Relaxed crystal structures

Pt5InBi (P4/mmm), relaxed in r2SCAN:
{"group": "P4/mmm", "cell": {"a": 4.022, "c": 7.87}, "sites": [["Pt", "1a", 0, 0, 0], ["Pt", "4i", 0, 0.5, 0.2524], ["In", "1c", 0.5, 0.5, 0], ["Bi", "1b", 0, 0, 0.5]]}

Pt4InBi3 (P-6m2), relaxed in r2SCAN:
{"group": "P-6m2", "cell": {"a": 4.307, "c": 11.083}, "sites": [["Pt", "2g", 0, 0, 0.1207], ["Pt", "2g", 0, 0, 0.373], ["In", "1c", "1/3", "2/3", 0], ["Bi", "2i", "2/3", "1/3", 0.2441], ["Bi", "1d", "1/3", "2/3", 0.5]]}

Pt4InBi2Te (P-6m2), relaxed in r2SCAN:
{"group": "P-6m2", "cell": {"a": 4.284, "c": 11.069}, "sites": [["Pt", "2g", 0, 0, 0.1207], ["Pt", "2g", 0, 0, 0.3736], ["In", "1c", "1/3", "2/3", 0], ["Bi", "2i", "2/3", "1/3", 0.2471], ["Te", "1d", "1/3", "2/3", 0.5]]}

Pt4InBiTe2 (P-6m2), relaxed in r2SCAN:
{"group": "P-6m2", "cell": {"a": 4.253, "c": 11.072}, "sites": [["Pt", "2g", 0, 0, 0.1225], ["Pt", "2g", 0, 0, 0.3713], ["In", "1c", "1/3", "2/3", 0], ["Te", "2i", "2/3", "1/3", 0.2448], ["Bi", "1d", "1/3", "2/3", 0.5]]}

LiPt4InBi3 (P-6m2), relaxed in r2SCAN:
{"group": "P-6m2", "cell": {"a": 4.386, "c": 11.112}, "sites": [["Pt", "2g", 0, 0, 0.1214], ["Pt", "2g", 0, 0, 0.3738], ["In", "1c", "1/3", "2/3", 0], ["Bi", "2i", "2/3", "1/3", 0.2565], ["Bi", "1d", "1/3", "2/3", 0.5], ["Li", "1e", "2/3", "1/3", 0]]}

Pt4CuInBi3 (P-6m2), relaxed in r2SCAN:
{"group": "P-6m2", "cell": {"a": 4.405, "c": 11.081}, "sites": [["Pt", "2g", 0, 0, 0.1217], ["Pt", "2g", 0, 0, 0.3741], ["In", "1c", "1/3", "2/3", 0], ["Bi", "2i", "2/3", "1/3", 0.2566], ["Bi", "1d", "1/3", "2/3", 0.5], ["Cu", "1e", "2/3", "1/3", 0]]}

Pt3AuInBi2Te (P3m1), relaxed in r2SCAN:
{"group": "P3m1", "cell": {"a": 4.345, "c": 11.104}, "sites": [["Pt", "1a", 0, 0, 0.119], ["Au", "1a", 0, 0, 0.3716], ["Pt", "1a", 0, 0, 0.6265], ["Pt", "1a", 0, 0, 0.8789], ["In", "1b", "1/3", "2/3", -0.001], ["Bi", "1c", "2/3", "1/3", 0.2321], ["Te", "1b", "1/3", "2/3", 0.5182], ["Bi", "1c", "2/3", "1/3", 0.7558]]}

Pt3AuInBi2Te (P3m1), relaxed in PBEsol:
{"group": "P3m1", "cell": {"a": 4.325, "c": 10.981}, "sites": [["Pt", "1a", 0, 0, 0.119], ["Au", "1a", 0, 0, 0.3719], ["Pt", "1a", 0, 0, 0.6246], ["Pt", "1a", 0, 0, 0.8775], ["In", "1b", "1/3", "2/3", -0.0018], ["Bi", "1c", "2/3", "1/3", 0.2333], ["Te", "1b", "1/3", "2/3", 0.5169], ["Bi", "1c", "2/3", "1/3", 0.755]]}

PtAuInBi (P-6m2), relaxed in r2SCAN:
{"group": "P-6m2", "cell": {"a": 4.351, "c": 11.111}, "sites": [["Pt", "2g", 0, 0, 0.1206], ["Au", "2g", 0, 0, 0.3762], ["In", "1c", "1/3", "2/3", 0], ["Bi", "2i", "2/3", "1/3", 0.2337], ["In", "1d", "1/3", "2/3", 0.5]]}

PtAuInBi (P3m1), relaxed in r2SCAN:
{"group": "P3m1", "cell": {"a": 4.354, "c": 5.539}, "sites": [["Pt", "1a", 0, 0, 0], ["Au", "1a", 0, 0, 0.4886], ["In", "1b", "1/3", "2/3", 0.2211], ["Bi", "1c", "2/3", "1/3", 0.7664]]}

PtAuInBi (P3m1), relaxed in r2SCAN:
{"group": "P3m1", "cell": {"a": 4.309, "c": 11.385}, "sites": [["Pt", "1a", 0, 0, 0], ["Pt", "1a", 0, 0, 0.2352], ["Au", "1a", 0, 0, 0.4887], ["Au", "1a", 0, 0, 0.7606], ["In", "1b", "1/3", "2/3", 0.1127], ["Bi", "1c", "2/3", "1/3", 0.3482], ["Bi", "1b", "1/3", "2/3", 0.622], ["In", "1c", "2/3", "1/3", 0.8936]]}

PtAuInBi (P21/m), relaxed in r2SCAN:
{"group": "P2_1/m", "cell": {"a": 5.638, "b": 5.672, "c": 5.639, "beta": 99.86}, "sites": [["Pt", "2e", 0.2291, 0.25, 0.4237], ["Au", "2e", 0.8274, 0.25, 0.0536], ["In", "2e", 0.3107, 0.25, 0.9365], ["Bi", "2e", 0.7309, 0.25, 0.5386]]}

PtAuInBi (Pmm2), relaxed in r2SCAN:
{"group": "Pmm2", "cell": {"a": 4.343, "b": 5.553, "c": 7.554}, "sites": [["Pt", "2g", 0, 0.2454, 0], ["Au", "2h", 0.5, 0.2434, 0.5021], ["In", "1a", 0, 0, 0.32], ["In", "1c", 0.5, 0, 0.8527], ["Bi", "1b", 0, 0.5, 0.681], ["Bi", "1d", 0.5, 0.5, 0.1535]]}

PtAuInBi (P21/m), relaxed in r2SCAN:
{"group": "P2_1/m", "cell": {"a": 5.494, "b": 4.319, "c": 7.671, "beta": 90.07}, "sites": [["Pt", "2e", -0.0008, 0.25, 0.2481], ["Au", "2e", 0.4944, 0.25, 0.2163], ["In", "2e", 0.7934, 0.25, 0.9194], ["Bi", "2e", 0.2397, 0.25, 0.5812]]}
